Zr3TiFe2As3 (Amm2)

Zr3TiFe2As3 was derived from Ti4Fe2As3 (Amm2; itself a constructed crystal) by replacing 75% of the Ti by Zr in an ordered pattern.

How was it computed?
The DFT code relaxed the cell in r2SCAN, with the DFT code's soft PAW datasets, plane waves to 500 eV, Gaussian smearing of 0.1 eV. A copy was also relaxed with the hybrid HSE06 and PBEsol.

Computing times, on virtual CPUs of a shared AMD EPYC server
Method | k-points | One run
r2SCAN | 9×6×6 | 3.2 min on 2 CPUs
PBEsol | 9×6×6 | 2.6 min on 1 CPU
HSE06 | 9×6×6 | 2.3 min on 16 CPUs
PBEsol+DMFT (w2dynamics) | 10×6×6 | not given
One run is the wall time to compute the 9-atom cell from scratch, at fixed geometry with those k-points, plus any analysis of its bands, orbitals and charges, which differs between methods. DMFT's k-points and times are for primitive cells, which can have fewer atoms, and one run covers its bands and all the iterations of its loop.

r2SCAN tends to overstate a metal's moments. HSE06 tends to make a metal's bands too wide and its moments too large, so a GGA is often nearer to measurement. Bulk Zr3TiFe2As3 was computed with parallel spins. At its relaxed geometry under PBEsol, the lower of two antiparallel starts ends within 15 meV per magnetic atom, so the true order is left open. That test may not hold for r2SCAN, which finds much larger moments.

Where are the atoms?
Orthorhombic, Amm2 (No. 38), with a = 3.640 Å, b = 11.970 Å, c = 6.835 Å
Zr 2a (0, 0, 0.009), 4d (0, 0.2957, 0.109)
Ti 2b (1/2, 0, 0.655)
Fe 4e (1/2, 0.1286, 0.291)
As 2a (0, 0, 0.399), 4e (1/2, 0.3353, 0.411)

What does the calculation predict?
Formation energy (eV/atom): r2SCAN gives −0.860, HSE06 gives −0.918, PBEsol gives −0.880
Spin moment per atom (μB): r2SCAN gives 0.51, HSE06 gives 0.61, PBEsol gives 0.30
Volume per atom (Å³): r2SCAN gives 16.54, HSE06 gives 16.74, PBEsol gives 15.72
Bulk modulus (GPa): r2SCAN gives 141, PBEsol gives 161

It has no band gap in r2SCAN. It has none in HSE06 either. Dynamical mean-field theory (PBEsol+DMFT in w2dynamics; U = 6.6 eV and J = 0.82 eV on Fe d; U = 3.7 eV and J = 0.57 eV on Ti d; a static U of 2 eV on As p) describes the paramagnet at 600 K. Such results depend on U and J, and some true Mott insulators stay metals. The paramagnet is a metal whose quasiparticles are damped, so its mass enhancement is rough. It has a mass enhancement of 3.7 and unscreened d moments of up to 1.5 μB.

What is known of its stability?
At 0 K, PBEsol finds no imaginary vibration at the zone centre. Its r2SCAN energy of mixing from Ti4Fe2As3 and Zr4Fe2As3 in the Amm2 structure is −65 meV/atom.